Relaxed structures: Cmcm FeAl6(001) on Pnnm Bi2O2S(110)

4 cells of FeAl6(001) on 2 of Bi2O2S(110), with [100] along [001]; the film is strained by +4.1% and −1.9% in the plane and +0.0% along its normal. The learned potential PET-MAD placed the film on the substrate, for up to three pairs of terminations. DFT then relaxed up to 6 Å on each side of the interface, with the rest of the substrate held and the rest of the film rigid, and the same atoms of each slab alone.

The interface (72 Al, 48 Bi, 12 Fe, 48 O and 24 S atoms), relaxed in r2SCAN+rVV10:
204
Lattice="7.6712 0 0 0 12.5341 0 0 0 48" pbc="T T F"
Bi 3.686 1.405 6.856
Bi 7.522 1.405 6.856
O 1.915 2.753 6.934
O 5.75 2.753 6.934
Bi 1.888 7.724 7.146
Bi 5.724 7.724 7.146
O 3.83 8.953 7.337
O 7.666 8.953 7.337
S 1.978 12.228 8.073
S 5.813 12.228 8.073
S 0.011 5.869 8.195
S 3.847 5.869 8.195
O 3.829 2.366 8.781
O 7.665 2.366 8.781
Bi 1.893 3.642 8.895
Bi 5.729 3.642 8.895
O 1.914 8.573 9.129
O 5.75 8.573 9.129
Bi 3.821 9.74 9.407
Bi 7.657 9.74 9.407
Bi 3.815 0.638 10.343
Bi 7.65 0.638 10.343
O 1.919 1.939 10.672
O 5.755 1.939 10.672
Bi 1.913 6.81 10.797
Bi 5.748 6.81 10.797
O 3.833 8.129 11.015
O 7.669 8.129 11.015
S 0 4.781 11.769
S 3.836 4.781 11.769
S 1.918 11.048 11.769
S 5.753 11.048 11.769
O 0 1.408 12.474
O 3.836 1.408 12.474
Bi 1.918 2.656 12.783
Bi 5.753 2.656 12.783
O 1.918 7.537 12.899
O 5.753 7.537 12.899
Bi 0 8.729 13.381
Bi 3.836 8.729 13.381
Bi 0 12.172 13.838
Bi 3.836 12.172 13.838
O 1.918 0.83 14.321
O 5.753 0.83 14.321
Bi 1.918 5.71 14.436
Bi 5.753 5.71 14.436
O 0 6.959 14.746
O 3.836 6.959 14.746
S 0 3.586 15.45
S 3.836 3.586 15.45
S 1.918 9.853 15.45
S 5.753 9.853 15.45
O 0 0.213 16.155
O 3.836 0.213 16.155
Bi 1.918 1.461 16.465
Bi 5.753 1.461 16.465
O 1.918 6.342 16.58
O 5.753 6.342 16.58
Bi 0 7.534 17.063
Bi 3.836 7.534 17.063
Bi 0 10.976 17.519
Bi 3.836 10.976 17.519
O 1.918 12.168 18.002
O 5.753 12.168 18.002
Bi 1.918 4.515 18.117
Bi 5.753 4.515 18.117
O 0 5.763 18.427
O 3.836 5.763 18.427
S 0 2.39 19.132
S 3.836 2.39 19.132
S 1.918 8.658 19.132
S 5.753 8.658 19.132
O 0 11.552 19.836
O 3.836 11.552 19.836
Bi 1.918 0.266 20.146
Bi 5.753 0.266 20.146
O 1.918 5.146 20.262
O 5.753 5.146 20.262
Bi 0 6.338 20.744
Bi 3.836 6.338 20.744
Bi 0 9.781 21.201
Bi 3.836 9.781 21.201
O 1.918 10.973 21.683
O 5.753 10.973 21.683
Bi 1.918 3.32 21.799
Bi 5.753 3.32 21.799
O 0 4.568 22.108
O 3.836 4.568 22.108
S 3.817 1.241 22.815
S 7.649 1.249 22.776
S 1.881 7.402 22.845
S 5.752 7.421 22.846
O 3.797 10.402 23.493
O 7.661 10.448 23.514
Bi 5.702 11.553 23.821
Bi 1.899 11.719 23.754
O 5.735 3.962 23.888
O 1.976 4.073 23.988
Bi 3.904 5.14 24.304
Bi 0.126 5.263 24.371
Bi 3.753 8.672 25.037
Bi 7.559 8.769 24.989
O 5.653 9.831 25.289
Bi 5.912 2.265 25.413
O 1.947 9.977 25.368
O 7.618 3.519 25.749
O 4.075 3.474 25.819
Bi 1.972 2.483 25.961
S 0.37 0.066 26.293
S 1.525 6.454 26.434
S 5.746 7.117 27.265
O 3.282 8.828 27.306
O 0.169 9.229 27.382
Bi 1.871 10.507 27.539
S 3.629 0.637 27.665
O 6.333 2.046 27.756
O 1.993 3.276 28.013
Bi 5.433 11.092 28.013
Bi 3.964 4.944 28.088
Al 0.287 7.581 28.09
Al 7.488 0.819 28.389
Al 4.351 8.394 28.636
Al 4.921 2.171 28.793
Bi 7.604 4.763 28.812
Al 2.134 2.503 29.644
Al 3.066 12.245 30.121
Fe 4.637 3.86 30.439
Al 2.965 6.002 30.413
Al 2.051 8.914 30.414
Al 6.854 8.961 30.418
Fe 4.534 10.12 30.376
Fe 0.558 6.982 30.468
Al 6 12.222 30.483
Fe 0.73 0.775 30.552
Al 7.031 2.698 30.65
Al 5.785 6.007 30.665
Al 0.744 11.127 31.198
Al 4.434 1.776 31.428
Al 4.442 8.121 31.546
Al 0.68 4.973 31.616
Al 2.053 0.872 32.546
Al 3.173 3.993 32.457
Al 5.831 10.338 32.539
Al 3.182 10.414 32.502
Al 7.102 0.835 32.619
Al 5.798 4.037 32.611
Al 1.969 7.245 32.586
Al 7.02 7.258 32.609
Al 4.554 0.098 33.383
Al 0.697 3.144 33.353
Al 4.49 6.303 33.355
Al 0.684 9.549 33.35
Fe 0.679 1.21 34.718
Al 3.129 2.269 34.718
Al 5.923 2.293 34.716
Fe 4.515 4.343 34.718
Al 2.088 5.427 34.716
Al 6.965 5.402 34.718
Fe 0.679 7.477 34.718
Al 3.129 8.536 34.718
Al 5.923 8.56 34.716
Fe 4.515 10.61 34.718
Al 2.088 11.694 34.716
Al 6.965 11.669 34.718
Al 4.515 0.067 36.013
Al 0.679 3.2 36.013
Al 4.515 6.334 36.013
Al 0.679 9.467 36.013
Al 1.995 0.936 36.873
Al 7.03 0.947 36.866
Al 3.195 4.08 36.866
Al 5.831 4.069 36.873
Al 1.995 7.203 36.873
Al 7.03 7.213 36.866
Al 3.195 10.347 36.866
Al 5.831 10.337 36.873
Al 4.508 1.825 37.847
Al 0.672 4.959 37.847
Al 4.508 8.092 37.847
Al 0.672 11.226 37.847
Fe 0.671 0.725 38.988
Al 2.078 2.788 39.007
Al 6.926 2.782 39.042
Fe 4.506 3.858 38.988
Al 3.091 5.916 39.042
Al 5.914 5.921 39.007
Fe 0.671 6.991 38.988
Al 6.926 9.049 39.042
Al 2.078 9.055 39.007
Fe 4.506 10.125 38.988
Al 3.091 12.183 39.042
Al 5.914 12.188 39.007
Al 4.507 1.792 40.532
Al 0.671 4.925 40.532
Al 4.507 8.059 40.532
Al 0.671 11.192 40.532
Al 1.979 1.063 41.143
Al 5.814 4.197 41.143
Al 1.979 7.33 41.143
Al 5.814 10.464 41.143
Al 6.997 1.004 41.159
Al 3.162 4.138 41.159
Al 6.997 7.271 41.159
Al 3.162 10.405 41.159

The strained slab of Cmcm FeAl6(001) alone (72 Al and 12 Fe atoms), relaxed in r2SCAN+rVV10:
84
Lattice="7.6712 0 0 0 12.5341 0 0 0 25.92" pbc="T T F"
Al 7.223 1.002 6.61
Al 7.224 7.269 6.611
Al 4.787 2.027 7.149
Al 4.79 8.297 7.147
Al 2.246 2.676 8.413
Al 3.054 5.873 8.351
Al 2.247 8.943 8.412
Al 3.057 12.142 8.352
Al 5.857 5.831 8.454
Al 5.859 12.097 8.455
Fe 0.693 0.802 8.601
Fe 4.485 3.84 8.646
Fe 0.694 7.069 8.601
Fe 4.486 10.107 8.646
Al 6.971 2.839 8.65
Al 6.972 9.107 8.651
Al 0.723 4.917 9.443
Al 0.725 11.184 9.442
Al 4.553 1.853 9.814
Al 4.553 8.118 9.811
Al 7.047 0.85 10.682
Al 2.011 0.924 10.664
Al 3.15 4.073 10.67
Al 5.829 4.139 10.696
Al 7.047 7.117 10.682
Al 2.012 7.191 10.664
Al 3.151 10.339 10.67
Al 5.829 10.405 10.696
Al 4.486 0.049 11.524
Al 0.65 3.207 11.459
Al 4.486 6.317 11.524
Al 0.65 9.474 11.459
Fe 0.664 1.206 12.84
Al 3.113 2.265 12.84
Al 5.908 2.289 12.838
Fe 4.499 4.339 12.84
Al 2.072 5.423 12.838
Al 6.949 5.398 12.84
Fe 0.664 7.473 12.84
Al 3.113 8.532 12.84
Al 5.908 8.556 12.838
Fe 4.499 10.606 12.84
Al 2.072 11.69 12.838
Al 6.949 11.665 12.84
Al 4.499 0.063 14.135
Al 0.663 3.196 14.135
Al 4.499 6.33 14.135
Al 0.663 9.463 14.135
Al 1.979 0.932 14.995
Al 7.015 0.942 14.988
Al 3.179 4.076 14.988
Al 5.815 4.065 14.995
Al 1.979 7.199 14.995
Al 7.015 7.209 14.988
Al 3.179 10.343 14.988
Al 5.815 10.332 14.995
Al 4.492 1.821 15.969
Al 0.657 4.954 15.969
Al 4.492 8.088 15.969
Al 0.657 11.221 15.969
Fe 0.655 0.72 17.11
Al 2.062 2.784 17.129
Fe 4.491 3.854 17.11
Al 5.898 5.917 17.129
Fe 0.655 6.987 17.11
Al 2.062 9.051 17.129
Fe 4.491 10.121 17.11
Al 5.898 12.184 17.129
Al 6.911 2.778 17.164
Al 3.075 5.912 17.164
Al 6.911 9.045 17.164
Al 3.075 12.179 17.164
Al 4.491 1.787 18.654
Al 0.656 4.921 18.654
Al 4.491 8.055 18.654
Al 0.656 11.188 18.654
Al 6.982 1 19.281
Al 1.963 1.059 19.265
Al 3.146 4.134 19.281
Al 5.799 4.193 19.265
Al 1.963 7.326 19.265
Al 6.982 7.267 19.281
Al 3.146 10.401 19.281
Al 5.799 10.46 19.265

The interface (72 Al, 48 Bi, 12 Fe, 48 O and 24 S atoms), relaxed in r2SCAN+rVV10:
204
Lattice="7.6712 0 0 0 12.5341 0 0 0 48" pbc="T T F"
Bi 3.686 1.405 6.75
Bi 7.522 1.405 6.75
O 1.915 2.753 6.827
O 5.75 2.753 6.827
Bi 1.888 7.724 7.039
Bi 5.724 7.724 7.039
O 3.83 8.953 7.23
O 7.666 8.953 7.23
S 1.978 12.228 7.966
S 5.813 12.228 7.966
S 0.011 5.869 8.088
S 3.847 5.869 8.088
O 3.829 2.366 8.674
O 7.665 2.366 8.674
Bi 1.893 3.642 8.788
Bi 5.729 3.642 8.788
O 1.914 8.573 9.023
O 5.75 8.573 9.023
Bi 3.821 9.74 9.301
Bi 7.657 9.74 9.301
Bi 3.815 0.638 10.236
Bi 7.65 0.638 10.236
O 1.919 1.939 10.565
O 5.755 1.939 10.565
Bi 1.913 6.81 10.691
Bi 5.748 6.81 10.691
O 3.833 8.129 10.909
O 7.669 8.129 10.909
S 0 4.781 11.662
S 3.836 4.781 11.662
S 1.918 11.048 11.662
S 5.753 11.048 11.662
O 0 1.408 12.367
O 3.836 1.408 12.367
Bi 1.918 2.656 12.677
Bi 5.753 2.656 12.677
O 1.918 7.537 12.792
O 5.753 7.537 12.792
Bi 0 8.729 13.275
Bi 3.836 8.729 13.275
Bi 0 12.172 13.731
Bi 3.836 12.172 13.731
O 1.918 0.83 14.214
O 5.753 0.83 14.214
Bi 1.918 5.71 14.33
Bi 5.753 5.71 14.33
O 0 6.959 14.639
O 3.836 6.959 14.639
S 0 3.586 15.344
S 3.836 3.586 15.344
S 1.918 9.853 15.344
S 5.753 9.853 15.344
O 0 0.213 16.049
O 3.836 0.213 16.049
Bi 1.918 1.461 16.358
Bi 5.753 1.461 16.358
O 1.918 6.342 16.474
O 5.753 6.342 16.474
Bi 0 7.534 16.956
Bi 3.836 7.534 16.956
Bi 0 10.976 17.413
Bi 3.836 10.976 17.413
O 1.918 12.168 17.895
O 5.753 12.168 17.895
Bi 1.918 4.515 18.011
Bi 5.753 4.515 18.011
O 0 5.763 18.321
O 3.836 5.763 18.321
S 0 2.39 19.025
S 3.836 2.39 19.025
S 1.918 8.658 19.025
S 5.753 8.658 19.025
O 0 11.552 19.73
O 3.836 11.552 19.73
Bi 1.918 0.266 20.039
Bi 5.753 0.266 20.039
O 1.918 5.146 20.155
O 5.753 5.146 20.155
Bi 0 6.338 20.638
Bi 3.836 6.338 20.638
Bi 0 9.781 21.094
Bi 3.836 9.781 21.094
O 1.918 10.973 21.577
O 5.753 10.973 21.577
Bi 1.918 3.32 21.692
Bi 5.753 3.32 21.692
O 0 4.568 22.002
O 3.836 4.568 22.002
S 3.848 1.102 22.647
S 7.657 1.103 22.626
S 1.852 7.6 22.76
S 5.702 7.582 22.766
O 0.011 10.344 23.41
O 3.843 10.338 23.446
Bi 1.936 11.615 23.69
Bi 5.774 11.69 23.658
O 1.896 3.877 23.811
O 5.747 3.941 23.834
Bi 3.893 5.145 24.346
Bi 7.629 5.129 24.368
Bi 0.11 8.577 24.721
Bi 3.956 8.61 24.862
O 1.902 9.829 25.443
Bi 5.782 2.236 25.549
Bi 1.907 2.251 25.466
O 5.773 9.761 25.471
O 3.785 3.406 25.641
O 0.045 3.386 25.663
S 5.717 6.266 26.163
S 1.911 6.442 26.234
S 7.601 12.445 26.298
S 3.865 12.417 26.38
Bi 5.678 10.847 27.344
Bi 1.943 10.785 27.415
O 5.687 2.906 27.509
O 2.068 2.621 27.627
O 3.72 9.392 27.744
Bi 3.971 4.214 28.066
O 0.676 8.806 28.145
Bi 7.375 4.491 28.28
Al 1.524 7.227 28.266
Al 1.862 2.01 29.234
Al 3.777 8.916 29.452
Al 0.073 9.12 29.807
Al 3.202 6.465 30.431
Al 4.229 2.743 30.466
Al 7.214 2.786 30.499
Al 5.654 5.073 30.469
Al 0.565 0.043 30.552
Al 3.26 0.095 30.583
Al 0.434 6.402 30.564
Al 5.606 10.506 30.676
Al 5.699 7.737 31.05
Al 1.898 4.039 31.231
Al 2.023 10.286 31.227
Al 5.751 0.695 31.309
Fe 5.705 3.002 32.537
Fe 1.879 6.137 32.617
Al 3.369 8.217 32.581
Al 0.437 8.273 32.561
Al 0.545 1.878 32.743
Al 4.231 5.046 32.72
Al 7.178 5.005 32.711
Al 7.236 11.239 32.728
Fe 1.905 12.326 32.709
Al 3.26 1.885 32.751
Al 4.283 11.306 32.837
Fe 5.728 9.327 32.863
Al 5.736 7.186 33.788
Al 5.739 1.003 33.909
Al 1.888 4.125 33.894
Al 1.919 10.312 33.884
Al 4.39 3.23 34.823
Al 7.047 3.24 34.821
Al 0.554 6.394 34.809
Al 3.211 6.414 34.821
Al 0.56 0.057 34.862
Al 3.197 0.106 34.877
Al 4.404 9.417 34.884
Al 7.052 9.465 34.876
Al 1.873 2.351 35.725
Al 5.709 5.485 35.725
Al 1.873 8.618 35.725
Al 5.709 11.752 35.725
Fe 1.878 0.352 36.977
Al 4.314 1.419 37.027
Al 7.116 1.424 36.997
Fe 5.714 3.485 36.977
Al 0.478 4.553 37.027
Al 3.281 4.558 36.997
Fe 1.878 6.619 36.977
Al 4.314 7.686 37.027
Al 7.116 7.691 36.997
Fe 5.714 9.752 36.977
Al 0.478 10.82 37.027
Al 3.281 10.825 36.997
Al 1.878 2.339 38.374
Al 5.713 5.472 38.374
Al 1.878 8.606 38.374
Al 5.713 11.739 38.374
Al 0.551 0.084 39.134
Al 3.194 0.067 39.132
Al 4.386 3.217 39.134
Al 7.03 3.201 39.132
Al 3.194 6.334 39.132
Al 0.551 6.351 39.134
Al 4.386 9.485 39.134
Al 7.03 9.468 39.132
Al 5.71 0.961 40.275
Al 1.874 4.095 40.275
Al 5.71 7.228 40.275
Al 1.874 10.362 40.275
Fe 5.711 3.109 41.114
Fe 1.875 6.242 41.114
Fe 5.711 9.376 41.114
Fe 1.875 12.509 41.114
Al 0.314 1.867 41.379
Al 3.434 1.863 41.375
Al 4.149 5 41.379
Al 7.27 4.996 41.375
Al 0.314 8.134 41.379
Al 3.434 8.13 41.375
Al 4.149 11.267 41.379
Al 7.27 11.263 41.375

The strained slab of Cmcm FeAl6(001) alone (72 Al and 12 Fe atoms), relaxed in r2SCAN+rVV10:
84
Lattice="7.6712 0 0 0 12.5341 0 0 0 25.6" pbc="T T F"
Al 1.953 1.98 7.009
Al 5.788 5.114 7.004
Al 1.953 8.244 7.013
Al 5.788 11.379 7.013
Al 4.358 3.047 7.624
Al 7.222 3.05 7.63
Al 0.521 6.177 7.622
Al 3.387 6.18 7.628
Al 4.358 9.312 7.623
Al 7.222 9.315 7.629
Al 0.522 12.447 7.623
Al 3.386 12.45 7.63
Al 5.791 0.942 8.537
Al 1.955 4.074 8.537
Al 5.79 7.207 8.537
Al 1.955 10.342 8.537
Fe 5.789 2.99 9.815
Fe 1.953 6.123 9.814
Fe 5.789 9.257 9.814
Fe 1.953 12.39 9.815
Al 0.55 1.907 9.877
Al 3.357 1.906 9.867
Al 4.386 5.04 9.877
Al 7.192 5.04 9.867
Al 0.55 8.173 9.877
Al 3.357 8.173 9.867
Al 4.386 11.307 9.877
Al 7.193 11.306 9.867
Al 5.793 1.015 11.135
Al 1.957 4.149 11.135
Al 5.793 7.282 11.134
Al 1.957 10.416 11.134
Al 0.614 0.101 11.999
Al 3.282 0.125 11.995
Al 4.45 3.235 11.999
Al 7.118 3.259 11.995
Al 0.614 6.369 11.999
Al 3.282 6.393 11.995
Al 4.45 9.502 11.999
Al 7.118 9.526 11.995
Al 1.938 2.351 12.88
Al 5.773 5.485 12.88
Al 1.938 8.618 12.88
Al 5.773 11.752 12.88
Fe 1.943 0.352 14.131
Fe 5.779 3.485 14.131
Fe 1.943 6.619 14.131
Fe 5.779 9.752 14.131
Al 4.378 1.419 14.181
Al 7.181 1.424 14.151
Al 0.543 4.553 14.181
Al 3.345 4.558 14.151
Al 4.378 7.686 14.181
Al 7.181 7.691 14.151
Al 0.543 10.82 14.181
Al 3.345 10.825 14.151
Al 1.942 2.339 15.528
Al 5.778 5.472 15.528
Al 1.942 8.606 15.528
Al 5.778 11.739 15.528
Al 0.616 0.084 16.288
Al 3.259 0.067 16.286
Al 4.451 3.217 16.288
Al 7.095 3.201 16.286
Al 3.259 6.334 16.286
Al 0.616 6.351 16.288
Al 4.451 9.485 16.288
Al 7.095 9.468 16.286
Al 5.774 0.961 17.428
Al 1.939 4.095 17.428
Al 5.774 7.228 17.428
Al 1.939 10.362 17.428
Fe 5.776 3.109 18.268
Fe 1.94 6.242 18.268
Fe 5.776 9.376 18.268
Fe 1.94 12.509 18.268
Al 0.379 1.867 18.533
Al 3.499 1.863 18.529
Al 4.214 5 18.533
Al 7.334 4.996 18.529
Al 0.379 8.134 18.533
Al 3.499 8.13 18.529
Al 4.214 11.267 18.533
Al 7.334 11.263 18.529

The interface (72 Al, 48 Bi, 12 Fe, 48 O and 24 S atoms), relaxed in r2SCAN+rVV10:
204
Lattice="7.6712 0 0 0 12.5341 0 0 0 50.4" pbc="T T F"
Bi 3.686 1.405 7.59
Bi 7.522 1.405 7.59
O 1.915 2.753 7.668
O 5.75 2.753 7.668
Bi 1.888 7.724 7.879
Bi 5.724 7.724 7.879
O 3.83 8.953 8.071
O 7.666 8.953 8.071
S 1.978 12.228 8.807
S 5.813 12.228 8.807
S 0.011 5.869 8.929
S 3.847 5.869 8.929
O 3.829 2.366 9.515
O 7.665 2.366 9.515
Bi 1.893 3.642 9.628
Bi 5.729 3.642 9.628
O 1.914 8.573 9.863
O 5.75 8.573 9.863
Bi 3.821 9.74 10.141
Bi 7.657 9.74 10.141
Bi 3.815 0.638 11.076
Bi 7.65 0.638 11.076
O 1.919 1.939 11.406
O 5.755 1.939 11.406
Bi 1.913 6.81 11.531
Bi 5.748 6.81 11.531
O 3.833 8.129 11.749
O 7.669 8.129 11.749
S 0 4.781 12.503
S 3.836 4.781 12.503
S 1.918 11.048 12.503
S 5.753 11.048 12.503
O 0 1.408 13.207
O 3.836 1.408 13.207
Bi 1.918 2.656 13.517
Bi 5.753 2.656 13.517
O 1.918 7.537 13.632
O 5.753 7.537 13.632
Bi 0 8.729 14.115
Bi 3.836 8.729 14.115
Bi 0 12.172 14.572
Bi 3.836 12.172 14.572
O 1.918 0.83 15.054
O 5.753 0.83 15.054
Bi 1.918 5.71 15.17
Bi 5.753 5.71 15.17
O 0 6.959 15.479
O 3.836 6.959 15.479
S 0 3.586 16.184
S 3.836 3.586 16.184
S 1.918 9.853 16.184
S 5.753 9.853 16.184
O 0 0.213 16.889
O 3.836 0.213 16.889
Bi 1.918 1.461 17.198
Bi 5.753 1.461 17.198
O 1.918 6.342 17.314
O 5.753 6.342 17.314
Bi 0 7.534 17.797
Bi 3.836 7.534 17.797
Bi 0 10.976 18.253
Bi 3.836 10.976 18.253
O 1.918 12.168 18.736
O 5.753 12.168 18.736
Bi 1.918 4.515 18.851
Bi 5.753 4.515 18.851
O 0 5.763 19.161
O 3.836 5.763 19.161
S 0 2.39 19.866
S 3.836 2.39 19.866
S 1.918 8.658 19.866
S 5.753 8.658 19.866
O 0 11.552 20.57
O 3.836 11.552 20.57
Bi 1.918 0.266 20.88
Bi 5.753 0.266 20.88
O 1.918 5.146 20.995
O 5.753 5.146 20.995
Bi 0 6.338 21.478
Bi 3.836 6.338 21.478
Bi 0 9.781 21.934
Bi 3.836 9.781 21.934
O 1.918 10.973 22.417
O 5.753 10.973 22.417
Bi 1.918 3.32 22.533
Bi 5.753 3.32 22.533
O 0 4.568 22.842
O 3.836 4.568 22.842
S 3.828 1.145 23.412
S 0.001 1.169 23.41
S 1.873 7.463 23.56
S 5.798 7.476 23.567
O 7.668 10.409 24.19
O 3.814 10.427 24.35
Bi 5.735 11.722 24.505
Bi 1.904 11.751 24.49
O 1.916 3.949 24.707
O 5.785 3.948 24.704
Bi 0.032 5.272 24.998
Bi 3.862 5.148 25.101
Bi 7.635 8.685 25.498
Bi 3.803 8.851 25.934
O 1.776 9.905 26.217
O 5.84 9.886 26.159
O 3.866 3.55 26.665
O 0.037 3.785 26.723
Bi 1.914 2.494 26.764
Bi 5.842 2.48 26.761
S 3.853 0.149 27.055
S 0.002 0.15 27.098
S 1.862 6.418 27.123
S 5.857 6.427 27.152
O 3.807 9.712 27.982
Bi 1.977 11.001 28.19
Bi 5.593 10.99 28.214
Bi 0.054 5.108 28.59
O 6.202 3.134 28.841
O 1.621 3.178 28.848
Bi 3.923 5.191 28.902
O 0.23 9.609 29.68
Al 6.244 2.742 30.559
Al 1.711 2.818 30.577
Al 2.705 0.06 30.865
Al 5.322 0.055 30.875
Al 2.654 6.641 30.916
Al 5.337 6.566 30.906
Al 1.514 9.321 30.91
Al 6.567 9.419 30.88
Al 4.012 10.246 31.43
Al 0.179 0.704 31.484
Al 4.005 4.046 31.567
Al 0.15 7.058 31.642
Fe 0.175 2.897 32.764
Al 1.59 4.941 32.78
Al 6.425 4.931 32.813
Al 2.607 1.82 32.915
Al 5.392 1.829 32.913
Al 1.601 11.217 32.915
Al 6.423 11.232 32.941
Fe 4.003 6.08 33.024
Al 5.431 8.13 33.017
Fe 0.167 9.193 33.04
Fe 4.008 12.308 33.024
Al 2.599 8.125 33.072
Al 0.168 0.915 34.11
Al 4.013 10.29 34.145
Al 4.001 4.041 34.169
Al 0.171 7.172 34.227
Al 6.512 3.141 35.047
Al 1.489 3.155 35.038
Al 5.336 0.001 35.101
Al 2.664 6.232 35.105
Al 5.338 6.254 35.095
Al 1.488 9.435 35.135
Al 6.512 9.413 35.138
Al 2.668 12.519 35.102
Al 3.998 2.242 35.953
Al 0.162 5.375 35.953
Al 3.998 8.509 35.953
Al 0.162 11.642 35.953
Fe 4.001 0.254 37.255
Al 1.573 1.338 37.253
Al 6.45 1.313 37.255
Fe 0.165 3.388 37.255
Al 2.615 4.447 37.255
Al 5.409 4.471 37.253
Fe 4.001 6.521 37.255
Al 1.573 7.605 37.253
Al 6.45 7.58 37.255
Fe 0.165 9.655 37.255
Al 2.615 10.714 37.255
Al 5.409 10.739 37.253
Al 4.007 2.237 38.552
Al 0.171 5.37 38.552
Al 4.007 8.504 38.552
Al 0.171 11.637 38.552
Al 2.664 0.026 39.408
Al 5.343 0.027 39.413
Al 1.507 3.16 39.413
Al 6.499 3.159 39.408
Al 2.664 6.293 39.408
Al 5.343 6.294 39.413
Al 1.507 9.427 39.413
Al 6.499 9.426 39.408
Al 0.17 0.949 40.237
Al 4.005 4.083 40.237
Al 0.17 7.216 40.237
Al 4.005 10.35 40.237
Fe 0.166 2.942 41.441
Fe 4.001 6.075 41.441
Fe 0.166 9.209 41.441
Fe 4.001 12.342 41.441
Al 2.59 1.892 41.664
Al 5.413 1.89 41.663
Al 1.578 5.023 41.663
Al 6.425 5.025 41.664
Al 2.59 8.159 41.664
Al 5.413 8.157 41.663
Al 1.578 11.29 41.663
Al 6.425 11.292 41.664
Al 0.17 1.022 42.842
Al 4.005 4.156 42.842
Al 0.17 7.289 42.842
Al 4.005 10.423 42.842

The strained slab of Cmcm FeAl6(001) alone (72 Al and 12 Fe atoms), relaxed in r2SCAN+rVV10:
84
Lattice="7.6712 0 0 0 12.5341 0 0 0 25.6" pbc="T T F"
Al 1.659 3.057 6.717
Al 5.495 6.191 6.717
Al 1.659 9.325 6.717
Al 5.494 12.458 6.717
Al 2.872 0.251 6.784
Al 6.709 3.387 6.784
Al 2.874 6.523 6.785
Al 6.708 9.654 6.784
Al 0.254 0.854 7.402
Al 4.09 3.988 7.401
Al 0.255 7.121 7.402
Al 4.09 10.254 7.402
Al 5.543 1.829 8.767
Al 1.708 4.963 8.766
Al 5.543 8.096 8.767
Al 1.708 11.229 8.768
Al 2.688 1.853 8.957
Fe 0.269 2.921 8.975
Al 6.523 4.987 8.958
Fe 4.105 6.054 8.975
Al 2.688 8.121 8.958
Fe 0.269 9.188 8.975
Al 6.523 11.254 8.957
Fe 4.105 12.321 8.975
Al 0.273 0.877 10.096
Al 4.108 4.011 10.095
Al 0.273 7.144 10.096
Al 4.109 10.278 10.096
Al 5.391 0.062 11.065
Al 6.577 3.078 11.073
Al 1.555 3.196 11.064
Al 2.741 6.211 11.073
Al 5.39 6.329 11.065
Al 6.577 9.345 11.073
Al 1.555 9.463 11.065
Al 2.741 12.479 11.073
Al 4.041 2.258 11.934
Al 0.206 5.392 11.934
Al 4.041 8.525 11.934
Al 0.206 11.659 11.934
Fe 4.044 0.271 13.236
Al 6.494 1.33 13.236
Al 1.617 1.355 13.234
Fe 0.208 3.405 13.236
Al 2.658 4.464 13.236
Al 5.452 4.488 13.234
Fe 4.044 6.538 13.236
Al 1.617 7.622 13.234
Al 6.494 7.597 13.236
Fe 0.208 9.672 13.236
Al 2.658 10.731 13.236
Al 5.452 10.755 13.234
Al 4.05 2.254 14.533
Al 0.214 5.387 14.533
Al 4.05 8.521 14.533
Al 0.214 11.654 14.533
Al 2.707 0.043 15.389
Al 5.386 0.044 15.395
Al 1.55 3.177 15.395
Al 6.542 3.176 15.389
Al 2.707 6.31 15.389
Al 5.386 6.311 15.395
Al 1.55 9.444 15.395
Al 6.542 9.443 15.389
Al 0.213 0.966 16.219
Al 4.049 4.099 16.219
Al 0.213 7.233 16.219
Al 4.049 10.367 16.219
Fe 0.209 2.959 17.422
Fe 4.044 6.092 17.422
Fe 0.209 9.226 17.422
Fe 4.044 12.359 17.422
Al 2.633 1.909 17.645
Al 5.457 1.907 17.644
Al 1.621 5.04 17.644
Al 6.468 5.042 17.645
Al 2.633 8.176 17.645
Al 5.457 8.174 17.644
Al 1.621 11.307 17.644
Al 6.468 11.309 17.645
Al 0.213 1.039 18.823
Al 4.048 4.173 18.823
Al 0.213 7.306 18.823
Al 4.048 10.44 18.823
